Relaxed point defects in NiRu5 (P-62m)

Each is one defect in a periodic cell, named by the atoms that it adds and removes. Nearby atoms may have rearranged, and its site needn't be the most stable one. Unless it was free, the lattice is the bulk crystal's, which may come from another functional.

One interstitial He atom (HeNi3Ru15), relaxed in r2SCAN with the lattice free:
19
Lattice="6.9994 -4.0411 0 -14.0008 -0.0036 -0.0005 -18.668 -0.0052 -4.2523" pbc="T T T"
Ni -20.976 -4.03 -4.192
Ni -16.312 -4.035 -4.21
He -24.923 -2.785 -4.156
Ru -23.105 -2.717 -4.19
Ru -18.666 -2.684 -4.197
Ru -13.999 -2.715 -4.202
Ru -20.965 -1.356 -4.197
Ru -16.326 -1.371 -4.202
Ru -25.774 -1.177 -4.19
Ni -18.773 -0.214 -4.185
Ru -14.818 -4.029 -2.107
Ru -10.132 -4.044 -2.059
Ru -17.054 -2.738 -2.107
Ru -12.411 -2.728 -2.059
Ru -14.748 -1.325 -2.103
Ru -10.077 -1.316 -2.063
Ru -5.469 -4.024 -2.031
Ru -7.726 -2.721 -2.031
Ru -19.414 -1.326 -2.035
